Relaxed structures from a DFT study of these cases:
- a top Hf atom (originally bonded to 4 O and 3 Cl) carrying 1 acac (the surface has 1 Cl fewer) on chlorinated monoclinic HfO2(-111), with 9.2 Cl per nm²
- a top Hf atom (originally bonded to 4 O and 3 Cl) carrying 2 acac (the surface has 2 Cl fewer) on chlorinated monoclinic HfO2(-111), with 9.2 Cl per nm²
- the reaction Hf(acac)* + Cl* + Hacac(g) → Hf(acac)2* + HCl(g) at a top Hf atom (originally bonded to 4 O and 3 Cl) on chlorinated monoclinic HfO2(-111), with 9.2 Cl per nm²
- the reaction Hf(acac)2* + 2 Cl* → Hf vacancy + HfCl2(acac)2(g) at a top Hf atom (originally bonded to 4 O and 3 Cl) on chlorinated monoclinic HfO2(-111), with 9.2 Cl per nm²
- the reaction Hf* + 4 Cl* → Hf vacancy + HfCl4(g) at a top Hf atom (originally bonded to 4 O and 3 Cl) on chlorinated monoclinic HfO2(-111), with 9.2 Cl per nm²
- the reaction Hf* + 4 Cl* + 2 Hacac(g) → Hf vacancy + HfCl2(acac)2(g) + 2 HCl(g) at a top Hf atom (originally bonded to 4 O and 3 Cl) on chlorinated monoclinic HfO2(-111), with 9.2 Cl per nm²

They can include metastable forms and reference structures, such as a clean host or a free molecule. Learned potentials proposed many of the starting structures, and made any amorphous part.

A slab (C10Cl22H14Hf36O64), relaxed in r2SCAN+rVV10 with the first 42 atoms held:
146
Lattice="11.8704 0 0 -4.9449 11.0328 0 0 0 30" pbc="T T F"
Cl 4.511 2.11 6
Cl -1.092 5.788 6.001
Cl 5.171 9.465 6
Cl -0.351 2.509 6.469
Cl 5.913 6.187 6.468
Cl 0.31 9.863 6.469
Cl 7.944 3.608 6.684
Cl 2.34 7.286 6.684
Cl -3.265 10.963 6.684
Cl 7.888 0.628 6.99
Cl 2.283 4.305 6.99
Cl -3.322 7.982 6.99
O 10.39 0.469 8.192
Hf 9.594 2.335 8.177
O 4.785 4.146 8.191
Hf 3.989 6.012 8.177
O -0.821 7.824 8.192
Hf -1.616 9.69 8.177
Hf 3.752 2.41 8.281
Hf -1.853 6.087 8.281
Hf 4.413 9.765 8.281
O 4.139 0.48 8.472
O -1.466 4.158 8.473
O 4.799 7.835 8.473
Hf 6.124 0.074 8.667
Hf 0.519 3.752 8.666
Hf 6.784 7.429 8.666
O 1.78 2.051 8.759
O 8.045 5.729 8.76
O 2.44 9.406 8.759
Hf 0.452 0.42 8.874
Hf 6.717 4.098 8.874
Hf 1.112 7.775 8.874
O 5.896 2.092 9.122
O 0.29 5.77 9.121
O 6.556 9.447 9.121
O -0.585 2.196 9.509
O 5.681 5.873 9.509
O 0.076 9.551 9.509
O 8.383 2.891 9.671
O 2.777 6.569 9.671
O -2.828 10.246 9.671
O 3.769 2.916 10.398
O -1.832 6.609 10.379
O 4.43 10.287 10.403
O 6.628 0.206 10.747
O 1.021 3.857 10.732
O 7.292 7.56 10.755
O 0.232 0.296 10.991
O 6.502 3.947 11.005
O 0.891 7.658 10.985
Hf 5.444 2.049 11.311
Hf -0.162 5.712 11.267
Hf 6.103 9.37 11.289
O 4.866 7.767 11.433
O 4.193 0.425 11.461
O -1.402 4.082 11.472
Hf -0.264 2.317 11.623
Hf 0.386 9.682 11.616
Hf 8.539 3.466 11.673
Hf 5.998 5.983 11.673
Hf 2.941 7.185 11.655
Hf -2.676 10.844 11.655
O 4.039 5.377 11.841
O -1.543 9.065 11.835
O 9.687 1.675 11.851
Hf 8.426 0.046 11.984
Hf 2.839 3.749 11.97
Hf -2.784 7.411 11.965
O 8.115 5.477 12.233
O 1.759 1.837 12.314
O 2.404 9.217 12.278
O 1.606 5.568 12.474
O -3.972 9.291 12.502
O 7.233 1.867 12.566
O 4.521 2.887 12.927
O -1.072 6.561 12.88
O 5.111 10.107 12.939
O 6.118 6.293 13.605
O -0.091 2.92 13.665
O 3.135 7.296 13.68
O 0.528 10.272 13.65
O 8.784 3.55 13.774
O -2.367 10.979 13.763
O -3.256 7.364 14.114
O 2.466 3.766 14.156
O 3.054 10.961 14.211
Hf 1.533 1.683 14.417
Hf 7.709 5.364 14.366
Hf 2.227 9.004 14.41
O 0.173 0.082 14.517
Hf 2.114 5.789 14.47
Hf -3.498 9.385 14.53
Hf 7.719 1.992 14.599
O 0.852 7.436 14.631
O 6.419 3.705 14.667
O 9.72 1.566 14.807
O -1.518 8.987 14.812
Hf -1.153 7.036 14.96
Hf 5.089 10.617 15.001
Hf -1.389 3.429 15.121
Hf 4.424 3.506 15.083
O -2.141 5.288 15.068
Hf -0.705 10.82 15.113
O 3.453 1.701 15.187
O 3.873 5.527 15.484
O 3.931 8.787 15.523
Cl 0.419 5.162 16.229
Cl 6.634 8.868 16.199
Cl 6.006 1.392 16.292
Cl 0.336 2.196 16.631
Cl 0.89 9.493 16.634
Cl 6.907 5.926 16.689
Hf 4.598 7.144 16.651
Cl -2.668 10.581 16.785
Cl 8.649 3.228 16.866
O 4.143 3.461 17.15
Cl 9.385 0.115 17.308
Cl -1.922 7.324 17.283
O 2.685 7.167 17.456
H 4.194 0.913 18.271
H 2.623 1.681 18.326
O 4.679 5.802 18.253
O 4.957 8.374 18.307
C 4.233 3.049 18.361
H 0.197 7.122 18.394
C 3.636 1.734 18.723
C 2.293 7.387 18.669
H 1.055 5.712 18.982
C 0.992 6.8 19.07
C 5.166 5.143 19.213
C 4.87 3.787 19.356
C 4.298 8.641 19.361
C 3.02 8.131 19.595
H 6.788 6.416 19.692
H 3.618 1.588 19.801
H 5.03 10.524 19.919
H 0.729 7.066 20.091
C 6.008 5.863 20.22
H 5.09 3.299 20.295
C 4.977 9.522 20.354
H 2.555 8.334 20.548
H 6.005 9.186 20.501
H 5.396 6.59 20.759
H 6.461 5.176 20.931
H 4.448 9.564 21.303

A slab (C10Cl22H14Hf36O64), relaxed in r2SCAN+rVV10 with the first 42 atoms held:
146
Lattice="11.8704 0 0 -4.9449 11.0328 0 0 0 30" pbc="T T F"
Cl 4.511 2.11 6
Cl -1.092 5.788 6.001
Cl 5.171 9.465 6
Cl -0.351 2.509 6.469
Cl 5.913 6.187 6.468
Cl 0.31 9.863 6.469
Cl 7.944 3.608 6.684
Cl 2.34 7.286 6.684
Cl -3.265 10.963 6.684
Cl 7.888 0.628 6.99
Cl 2.283 4.305 6.99
Cl -3.322 7.982 6.99
O 10.39 0.469 8.192
Hf 9.594 2.335 8.177
O 4.785 4.146 8.191
Hf 3.989 6.012 8.177
O -0.821 7.824 8.192
Hf -1.616 9.69 8.177
Hf 3.752 2.41 8.281
Hf -1.853 6.087 8.281
Hf 4.413 9.765 8.281
O 4.139 0.48 8.472
O -1.466 4.158 8.473
O 4.799 7.835 8.473
Hf 6.124 0.074 8.667
Hf 0.519 3.752 8.666
Hf 6.784 7.429 8.666
O 1.78 2.051 8.759
O 8.045 5.729 8.76
O 2.44 9.406 8.759
Hf 0.452 0.42 8.874
Hf 6.717 4.098 8.874
Hf 1.112 7.775 8.874
O 5.896 2.092 9.122
O 0.29 5.77 9.121
O 6.556 9.447 9.121
O -0.585 2.196 9.509
O 5.681 5.873 9.509
O 0.076 9.551 9.509
O 8.383 2.891 9.671
O 2.777 6.569 9.671
O -2.828 10.246 9.671
O 3.744 2.92 10.412
O -1.81 6.589 10.368
O 4.424 10.276 10.367
O 6.587 0.215 10.74
O 7.288 7.555 10.726
O 1.038 3.866 10.761
O 0.221 0.283 10.988
O 6.484 3.948 10.988
O 0.882 7.644 10.983
Hf -0.104 5.69 11.239
Hf 6.103 9.35 11.243
Hf 5.406 2.06 11.29
O 4.863 7.762 11.435
O 4.174 0.398 11.505
O -1.379 4.074 11.464
Hf -0.277 2.306 11.646
Hf 0.346 9.661 11.628
Hf 8.54 3.496 11.673
Hf 5.992 5.961 11.671
Hf 2.934 7.195 11.71
Hf -2.702 10.812 11.685
O 4.039 5.383 11.848
Hf 8.363 0.081 11.888
O 9.678 1.665 11.875
Hf -2.843 7.37 11.916
O -1.567 9.022 11.87
Hf 2.823 3.771 12.03
O 8.14 5.455 12.194
O 1.749 1.795 12.332
O 2.344 9.24 12.265
O 7.222 1.943 12.507
O 1.654 5.629 12.542
O -4.018 9.269 12.504
O -1.072 6.517 12.824
O 4.503 2.86 12.921
O 5.089 10.106 12.867
O 6.207 6.315 13.564
O -0.189 2.84 13.693
O 8.848 3.551 13.821
O 3.219 7.48 13.778
O 0.428 10.163 13.753
O -2.393 10.86 13.821
O 7.982 0.003 13.975
O -3.216 7.341 14.035
O 2.347 3.695 14.166
Hf 1.534 1.682 14.422
Hf 2.149 9.067 14.434
O 0.151 0.073 14.515
Hf 7.728 2 14.536
Hf 7.661 5.386 14.495
O 0.849 7.483 14.541
Hf 2.318 5.824 14.607
Hf -3.593 9.319 14.567
O 6.482 3.654 14.708
Hf -1.106 6.974 14.725
Hf 5.076 10.623 14.77
O 9.677 1.506 15.049
Hf 4.466 3.426 15.033
O 4.132 5.302 14.96
O -1.649 8.85 15.14
O 3.415 1.6 15.235
Hf -1.398 3.438 15.204
O -2.148 5.33 15.194
Hf -0.817 10.732 15.23
Cl 6.242 8.632 15.795
O 3.561 9.619 15.912
Cl 6.079 1.169 16.206
Cl 0.336 5.25 16.211
Cl 0.399 2.258 16.624
Cl 7.216 5.969 16.784
Cl 0.638 9.285 16.852
Cl -2.852 10.511 16.917
Cl 8.756 3.108 17.038
Cl 2.845 6.893 16.968
Cl 4.137 3.561 17.461
Hf 3.413 9.184 17.899
O 5.087 10.427 18.158
O 2.623 10.95 18.659
H 5.775 2.091 18.843
H 0.696 0.809 18.924
O 4.723 7.944 18.884
H 10.951 1.523 19.034
C 6.034 10.429 19.03
H 6.439 6.037 19.327
C -0.288 0.711 19.386
O 2.147 8.486 19.432
C 6.641 0.259 19.478
C 5.838 8.046 19.507
H 7.361 2.253 19.569
C 6.416 1.718 19.652
C 6.49 9.266 19.65
C 6.35 6.788 20.115
H -0.18 7.38 20.107
C 1.182 8.988 20.106
C 0.928 10.356 20.172
H 7.366 9.327 20.28
H -0.152 0.772 20.467
H 5.92 1.94 20.595
H 7.31 6.929 20.607
H 5.613 6.412 20.83
C 0.334 8.005 20.843
H 0.134 10.711 20.813
H 0.97 7.341 21.43
H -0.401 8.487 21.484

A slab (C10Cl22H14Hf36O64), relaxed in r2SCAN+rVV10 with the first 42 atoms held:
146
Lattice="11.8704 0 0 -4.9449 11.0328 0 0 0 30" pbc="T T F"
Cl 4.511 2.11 6
Cl -1.092 5.788 6.001
Cl 5.171 9.465 6
Cl -0.351 2.509 6.469
Cl 5.913 6.187 6.468
Cl 0.31 9.863 6.469
Cl 7.944 3.608 6.684
Cl 2.34 7.286 6.684
Cl -3.265 10.963 6.684
Cl 7.888 0.628 6.99
Cl 2.283 4.305 6.99
Cl -3.322 7.982 6.99
O 10.39 0.469 8.192
Hf 9.594 2.335 8.177
O 4.785 4.146 8.191
Hf 3.989 6.012 8.177
O -0.821 7.824 8.192
Hf -1.616 9.69 8.177
Hf 3.752 2.41 8.281
Hf -1.853 6.087 8.281
Hf 4.413 9.765 8.281
O 4.139 0.48 8.472
O -1.466 4.158 8.473
O 4.799 7.835 8.473
Hf 6.124 0.074 8.667
Hf 0.519 3.752 8.666
Hf 6.784 7.429 8.666
O 1.78 2.051 8.759
O 8.045 5.729 8.76
O 2.44 9.406 8.759
Hf 0.452 0.42 8.874
Hf 6.717 4.098 8.874
Hf 1.112 7.775 8.874
O 5.896 2.092 9.122
O 0.29 5.77 9.121
O 6.556 9.447 9.121
O -0.585 2.196 9.509
O 5.681 5.873 9.509
O 0.076 9.551 9.509
O 8.383 2.891 9.671
O 2.777 6.569 9.671
O -2.828 10.246 9.671
O 3.744 2.92 10.412
O -1.81 6.589 10.368
O 4.424 10.276 10.367
O 6.587 0.215 10.74
O 7.287 7.556 10.726
O 1.038 3.866 10.76
O 0.221 0.283 10.988
O 6.484 3.948 10.988
O 0.881 7.644 10.983
Hf -0.104 5.69 11.239
Hf 6.103 9.35 11.243
Hf 5.406 2.059 11.29
O 4.863 7.762 11.434
O 4.174 0.398 11.505
O -1.38 4.074 11.464
Hf -0.278 2.306 11.646
Hf 0.347 9.66 11.628
Hf 8.539 3.496 11.673
Hf 5.991 5.961 11.672
Hf 2.934 7.195 11.711
Hf -2.702 10.812 11.685
O 4.039 5.383 11.848
Hf 8.362 0.081 11.889
O 9.678 1.665 11.875
Hf -2.843 7.369 11.915
O -1.566 9.021 11.87
Hf 2.822 3.771 12.029
O 8.14 5.456 12.193
O 1.749 1.795 12.332
O 2.344 9.24 12.265
O 7.222 1.944 12.507
O 1.654 5.629 12.541
O -4.018 9.268 12.504
O -1.073 6.516 12.824
O 4.503 2.859 12.921
O 5.089 10.105 12.868
O 6.207 6.315 13.564
O -0.188 2.842 13.692
O 8.849 3.552 13.82
O 3.219 7.48 13.779
O 0.428 10.163 13.754
O -2.393 10.86 13.82
O 7.982 0.003 13.976
O -3.217 7.341 14.036
O 2.346 3.695 14.166
Hf 1.533 1.682 14.422
Hf 2.149 9.067 14.436
O 0.151 0.072 14.515
Hf 7.73 2 14.537
Hf 7.66 5.387 14.498
O 0.849 7.483 14.54
Hf 2.319 5.824 14.606
Hf -3.593 9.318 14.568
O 6.482 3.654 14.707
Hf -1.106 6.974 14.725
Hf 5.076 10.621 14.77
O 9.681 1.506 15.044
Hf 4.466 3.425 15.033
O 4.133 5.301 14.959
O -1.649 8.85 15.139
O 3.415 1.6 15.236
Hf -1.398 3.438 15.201
O -2.148 5.33 15.195
Hf -0.817 10.733 15.229
Cl 6.243 8.633 15.798
O 3.56 9.621 15.914
Cl 6.077 1.169 16.207
Cl 0.336 5.25 16.21
Cl 0.397 2.258 16.624
Cl 7.216 5.968 16.788
Cl 0.638 9.284 16.851
Cl -2.851 10.511 16.916
Cl 8.748 3.098 17.029
Cl 2.845 6.894 16.964
Cl 4.138 3.564 17.461
Hf 3.406 9.187 17.902
O 5.078 10.428 18.162
O 2.611 10.945 18.671
H 0.7 0.803 18.908
H 5.735 2.072 18.86
O 4.714 7.944 18.887
H 10.955 1.515 19.045
C 6.038 10.421 19.02
H 6.303 5.982 19.342
C -0.279 0.7 19.381
O 2.14 8.476 19.43
C 6.624 0.247 19.487
C 5.844 8.036 19.485
H 7.328 2.248 19.567
C 6.504 9.252 19.621
C 6.388 1.705 19.661
C 6.357 6.776 20.088
H -0.196 7.369 20.084
C 1.17 8.972 20.101
H 7.394 9.306 20.233
C 0.911 10.338 20.174
H -0.13 0.75 20.46
H 7.377 6.885 20.45
H 5.901 1.924 20.609
C 0.322 7.981 20.828
H 0.112 10.688 20.812
H 5.702 6.49 20.915
H 0.957 7.305 21.402
H -0.41 8.456 21.477

A slab (C10Cl22H14Hf36O64), relaxed in r2SCAN+rVV10 with the first 42 atoms held:
146
Lattice="11.8704 0 0 -4.9449 11.0328 0 0 0 30" pbc="T T F"
Cl 4.511 2.11 6
Cl -1.092 5.788 6.001
Cl 5.171 9.465 6
Cl -0.351 2.509 6.469
Cl 5.913 6.187 6.468
Cl 0.31 9.863 6.469
Cl 7.944 3.608 6.684
Cl 2.34 7.286 6.684
Cl -3.265 10.963 6.684
Cl 7.888 0.628 6.99
Cl 2.283 4.305 6.99
Cl -3.322 7.982 6.99
O 10.39 0.469 8.192
Hf 9.594 2.335 8.177
O 4.785 4.146 8.191
Hf 3.989 6.012 8.177
O -0.821 7.824 8.192
Hf -1.616 9.69 8.177
Hf 3.752 2.41 8.281
Hf -1.853 6.087 8.281
Hf 4.413 9.765 8.281
O 4.139 0.48 8.472
O -1.466 4.158 8.473
O 4.799 7.835 8.473
Hf 6.124 0.074 8.667
Hf 0.519 3.752 8.666
Hf 6.784 7.429 8.666
O 1.78 2.051 8.759
O 8.045 5.729 8.76
O 2.44 9.406 8.759
Hf 0.452 0.42 8.874
Hf 6.717 4.098 8.874
Hf 1.112 7.775 8.874
O 5.896 2.092 9.122
O 0.29 5.77 9.121
O 6.556 9.447 9.121
O -0.585 2.196 9.509
O 5.681 5.873 9.509
O 0.076 9.551 9.509
O 8.383 2.891 9.671
O 2.777 6.569 9.671
O -2.828 10.246 9.671
O 3.769 2.917 10.398
O -1.832 6.61 10.379
O 4.43 10.287 10.403
O 6.629 0.206 10.747
O 1.021 3.856 10.732
O 7.292 7.56 10.755
O 0.233 0.296 10.991
O 6.502 3.947 11.005
O 0.891 7.658 10.985
Hf 5.444 2.049 11.311
Hf -0.162 5.712 11.267
Hf 6.104 9.37 11.289
O 4.866 7.767 11.432
O 4.193 0.425 11.46
O -1.402 4.082 11.471
Hf -0.264 2.317 11.623
Hf 0.387 9.681 11.616
Hf 8.539 3.466 11.673
Hf 5.998 5.983 11.673
Hf 2.941 7.185 11.655
Hf -2.676 10.845 11.655
O 4.039 5.377 11.841
O -1.543 9.065 11.834
O 9.687 1.675 11.851
Hf 8.427 0.046 11.984
Hf 2.839 3.748 11.969
Hf -2.784 7.411 11.965
O 8.115 5.477 12.233
O 1.76 1.837 12.314
O 2.404 9.217 12.278
O 1.606 5.568 12.474
O -3.972 9.291 12.502
O 7.233 1.868 12.565
O 4.521 2.887 12.926
O -1.072 6.561 12.88
O 5.111 10.108 12.939
O 6.118 6.293 13.605
O -0.092 2.92 13.665
O 3.135 7.296 13.68
O 0.527 10.272 13.65
O 8.784 3.551 13.774
O -2.367 10.979 13.763
O -3.257 7.364 14.114
O 2.466 3.766 14.156
O 3.054 10.961 14.211
Hf 1.533 1.683 14.417
Hf 7.709 5.364 14.366
Hf 2.227 9.004 14.41
O 0.173 0.082 14.517
Hf 2.115 5.789 14.469
Hf -3.498 9.386 14.53
Hf 7.719 1.992 14.598
O 0.852 7.436 14.63
O 6.418 3.704 14.667
O 9.72 1.567 14.806
O -1.518 8.987 14.813
Hf -1.153 7.036 14.961
Hf 5.089 10.617 15.002
Hf -1.39 3.429 15.121
Hf 4.424 3.506 15.084
O -2.142 5.288 15.069
Hf -0.705 10.82 15.114
O 3.454 1.701 15.186
O 3.872 5.527 15.484
O 3.93 8.787 15.524
Cl 0.419 5.163 16.228
Cl 6.634 8.867 16.198
Cl 6.007 1.39 16.292
Cl 0.336 2.197 16.631
Cl 0.89 9.491 16.635
Cl 6.907 5.926 16.689
Hf 4.596 7.144 16.653
Cl -2.668 10.582 16.785
Cl 8.649 3.228 16.866
O 4.145 3.46 17.151
Cl 9.39 0.116 17.309
Cl -1.922 7.325 17.284
O 2.683 7.164 17.457
H 4.196 0.91 18.269
H 2.626 1.68 18.332
O 4.68 5.801 18.254
O 4.953 8.375 18.307
C 4.238 3.047 18.361
H 0.195 7.121 18.403
C 3.641 1.732 18.724
C 2.293 7.381 18.672
H 1.054 5.704 18.971
C 0.993 6.791 19.071
C 5.169 5.142 19.213
C 4.876 3.786 19.355
C 4.296 8.637 19.363
C 3.02 8.124 19.598
H 6.788 6.421 19.69
H 3.629 1.586 19.802
H 5.025 10.522 19.923
H 0.735 7.046 20.096
C 6.013 5.862 20.218
H 5.101 3.297 20.292
C 4.974 9.519 20.356
H 6.003 9.184 20.501
H 2.555 8.322 20.553
H 5.4 6.585 20.762
H 6.472 5.175 20.926
H 4.446 9.558 21.307

A slab (C10Cl22H14Hf36O64), relaxed in r2SCAN+rVV10 with the first 42 atoms held:
146
Lattice="11.8704 0 0 -4.9449 11.0328 0 0 0 30" pbc="T T F"
Cl 4.511 2.11 6
Cl -1.092 5.788 6.001
Cl 5.171 9.465 6
Cl -0.351 2.509 6.469
Cl 5.913 6.187 6.468
Cl 0.31 9.863 6.469
Cl 7.944 3.608 6.684
Cl 2.34 7.286 6.684
Cl -3.265 10.963 6.684
Cl 7.888 0.628 6.99
Cl 2.283 4.305 6.99
Cl -3.322 7.982 6.99
O 10.39 0.469 8.192
Hf 9.594 2.335 8.177
O 4.785 4.146 8.191
Hf 3.989 6.012 8.177
O -0.821 7.824 8.192
Hf -1.616 9.69 8.177
Hf 3.752 2.41 8.281
Hf -1.853 6.087 8.281
Hf 4.413 9.765 8.281
O 4.139 0.48 8.472
O -1.466 4.158 8.473
O 4.799 7.835 8.473
Hf 6.124 0.074 8.667
Hf 0.519 3.752 8.666
Hf 6.784 7.429 8.666
O 1.78 2.051 8.759
O 8.045 5.729 8.76
O 2.44 9.406 8.759
Hf 0.452 0.42 8.874
Hf 6.717 4.098 8.874
Hf 1.112 7.775 8.874
O 5.896 2.092 9.122
O 0.29 5.77 9.121
O 6.556 9.447 9.121
O -0.585 2.196 9.509
O 5.681 5.873 9.509
O 0.076 9.551 9.509
O 8.383 2.891 9.671
O 2.777 6.569 9.671
O -2.828 10.246 9.671
O 3.769 2.905 10.393
O -1.865 6.595 10.397
O 4.441 10.275 10.41
O 1.006 3.858 10.735
O 6.633 0.2 10.755
O 7.279 7.548 10.754
O 0.232 0.282 10.996
O 6.497 3.966 10.969
O 0.883 7.647 10.995
Hf 5.44 2.026 11.292
Hf -0.184 5.703 11.272
Hf 6.111 9.374 11.292
O 4.852 7.756 11.432
O 4.21 0.408 11.502
O -1.421 4.086 11.477
Hf 5.96 5.971 11.543
Hf -0.267 2.307 11.625
Hf 0.407 9.659 11.641
Hf 8.533 3.45 11.667
Hf 2.907 7.185 11.717
Hf -2.677 10.831 11.679
O 9.675 1.674 11.82
O 4.048 5.377 11.818
O -1.545 9.05 11.811
Hf 8.41 0.054 11.99
Hf 2.824 3.752 11.981
Hf -2.769 7.446 12
O 1.768 1.828 12.299
O 7.95 5.51 12.319
O 2.45 9.199 12.275
O 7.26 1.941 12.514
O 1.582 5.573 12.463
O -3.96 9.279 12.539
O 4.543 2.892 12.885
O -1.114 6.534 12.909
O 5.154 10.117 12.943
O -0.168 2.792 13.633
O 0.501 10.027 13.648
O 8.867 3.606 13.771
O 3.013 7.27 13.777
O -2.349 10.978 13.772
Cl 5.724 6.593 14.005
O 2.52 3.752 14.096
O -3.24 7.336 14.144
O 3.061 10.986 14.131
Hf 1.478 1.691 14.408
Hf 7.854 5.332 14.378
Hf 1.843 5.71 14.525
Hf 2.196 9.013 14.486
O 0.208 0.074 14.615
Hf 7.615 2.002 14.622
Hf -3.426 9.381 14.632
O 6.502 3.863 14.731
O 5.707 1.404 14.891
O 9.713 1.56 14.889
O -1.48 8.946 14.927
Hf 5.117 10.672 14.938
Hf 4.534 3.179 15.015
O 0.024 5.097 15.05
O 0.868 7.499 15
Hf -1.366 3.528 15.145
Hf -1.131 6.941 15.059
Hf -0.667 10.916 15.11
O 3.258 1.681 15.357
O 9.473 5.309 15.496
O 3.795 9.172 15.838
Cl 6.655 8.609 16.11
Cl 3.553 5.345 16.256
Cl 0.452 2.585 16.631
Cl 0.996 10.006 16.683
Cl 8.487 2.963 16.877
Cl -2.634 10.54 16.874
H 6.541 5.346 17.089
Cl 5.064 2.847 17.443
Cl 10.187 0.146 17.47
Cl -1.336 7.218 17.484
H 8.113 5.817 17.857
Hf 4.152 8.915 17.882
C 7.041 5.667 18.004
O 5.216 7.163 18.1
H 0.975 5.605 18.235
O 2.621 7.588 18.153
C 6.402 6.9 18.527
H 6.912 4.837 18.703
C 1.701 7.431 19.043
O 2.851 10.02 19.038
C 1.201 6.04 19.208
H 5.629 0.527 19.448
C 7.077 7.721 19.425
H 2.009 5.444 19.645
O 5.318 9.267 19.613
H 8.081 7.45 19.718
C 1.77 9.779 19.687
H 0.321 5.992 19.843
C 1.234 8.496 19.806
C 6.488 8.868 19.951
C 1.099 10.969 20.274
H 0.372 8.342 20.439
H -4.42 10.673 20.437
H 6.778 0.57 20.773
C 7.208 9.729 20.933
H 0.296 10.698 20.955
H -3.745 9.269 21.293
H 6.548 9.967 21.768

A slab (C10Cl22H14Hf36O64), relaxed in r2SCAN+rVV10 with the first 42 atoms held:
146
Lattice="11.8704 0 0 -4.9449 11.0328 0 0 0 30" pbc="T T F"
Cl 4.511 2.11 6
Cl -1.092 5.788 6.001
Cl 5.171 9.465 6
Cl -0.351 2.509 6.469
Cl 5.913 6.187 6.468
Cl 0.31 9.863 6.469
Cl 7.944 3.608 6.684
Cl 2.34 7.286 6.684
Cl -3.265 10.963 6.684
Cl 7.888 0.628 6.99
Cl 2.283 4.305 6.99
Cl -3.322 7.982 6.99
O 10.39 0.469 8.192
Hf 9.594 2.335 8.177
O 4.785 4.146 8.191
Hf 3.989 6.012 8.177
O -0.821 7.824 8.192
Hf -1.616 9.69 8.177
Hf 3.752 2.41 8.281
Hf -1.853 6.087 8.281
Hf 4.413 9.765 8.281
O 4.139 0.48 8.472
O -1.466 4.158 8.473
O 4.799 7.835 8.473
Hf 6.124 0.074 8.667
Hf 0.519 3.752 8.666
Hf 6.784 7.429 8.666
O 1.78 2.051 8.759
O 8.045 5.729 8.76
O 2.44 9.406 8.759
Hf 0.452 0.42 8.874
Hf 6.717 4.098 8.874
Hf 1.112 7.775 8.874
O 5.896 2.092 9.122
O 0.29 5.77 9.121
O 6.556 9.447 9.121
O -0.585 2.196 9.509
O 5.681 5.873 9.509
O 0.076 9.551 9.509
O 8.383 2.891 9.671
O 2.777 6.569 9.671
O -2.828 10.246 9.671
O 3.769 2.905 10.393
O -1.865 6.596 10.397
O 4.441 10.275 10.409
O 1.007 3.857 10.735
O 6.633 0.199 10.755
O 7.28 7.548 10.754
O 0.232 0.282 10.996
O 6.497 3.966 10.969
O 0.883 7.647 10.995
Hf 5.44 2.026 11.292
Hf -0.184 5.703 11.272
Hf 6.111 9.374 11.292
O 4.851 7.756 11.43
O 4.21 0.408 11.503
O -1.42 4.086 11.476
Hf 5.96 5.971 11.543
Hf -0.267 2.307 11.625
Hf 0.407 9.659 11.642
Hf 8.533 3.451 11.666
Hf 2.907 7.185 11.717
Hf -2.677 10.83 11.68
O 9.675 1.675 11.819
O 4.048 5.377 11.819
O -1.545 9.049 11.811
Hf 8.411 0.054 11.989
Hf 2.823 3.752 11.981
Hf -2.769 7.447 12
O 1.768 1.827 12.299
O 7.951 5.511 12.319
O 2.451 9.199 12.276
O 7.26 1.942 12.513
O 1.582 5.573 12.463
O -3.96 9.278 12.54
O 4.542 2.891 12.885
O -1.114 6.534 12.91
O 5.154 10.118 12.942
O -0.167 2.793 13.632
O 0.501 10.026 13.648
O 8.867 3.608 13.77
O 3.013 7.269 13.777
O -2.349 10.977 13.773
Cl 5.729 6.602 14.003
O 2.518 3.751 14.096
O -3.239 7.337 14.146
O 3.061 10.987 14.13
Hf 1.478 1.691 14.408
Hf 7.854 5.334 14.377
Hf 1.845 5.71 14.524
Hf 2.198 9.012 14.486
O 0.208 0.073 14.616
Hf 7.615 2.002 14.62
Hf -3.426 9.381 14.635
O 6.501 3.865 14.728
O 5.708 1.404 14.89
O 9.713 1.561 14.886
O -1.479 8.947 14.93
Hf 5.116 10.674 14.937
Hf 4.534 3.178 15.014
O 0.869 7.499 15.003
Hf -1.366 3.529 15.144
O 0.026 5.097 15.053
Hf -1.13 6.941 15.061
Hf -0.666 10.916 15.112
O 3.258 1.68 15.356
O 9.474 5.309 15.495
O 3.8 9.169 15.832
Cl 6.657 8.612 16.121
Cl 3.568 5.344 16.245
Cl 0.451 2.582 16.631
Cl 1.001 10.01 16.686
Cl 8.486 2.963 16.874
Cl -2.633 10.542 16.876
H 6.566 5.36 17.073
Cl 5.061 2.841 17.442
Cl 10.169 0.152 17.466
Cl -1.341 7.22 17.485
H 8.117 5.769 17.911
Hf 4.164 8.905 17.876
C 7.038 5.651 18.014
O 5.22 7.153 18.11
O 2.628 7.575 18.111
H 0.973 5.591 18.159
C 6.411 6.892 18.53
H 6.848 4.811 18.689
C 1.715 7.394 19.003
C 1.221 5.998 19.139
O 2.86 9.984 19.052
C 7.096 7.719 19.412
H 5.65 0.486 19.501
H 2.04 5.39 19.538
O 5.346 9.274 19.595
H 8.103 7.45 19.698
C 1.781 9.726 19.698
H 0.355 5.929 19.792
C 1.248 8.44 19.793
C 6.518 8.877 19.927
C 1.109 10.903 20.312
H 0.39 8.271 20.425
H -4.377 10.684 20.371
H 6.786 0.485 20.837
C 7.252 9.75 20.887
H 0.299 10.615 20.978
H -3.7 9.292 21.245
H 6.601 10.007 21.725
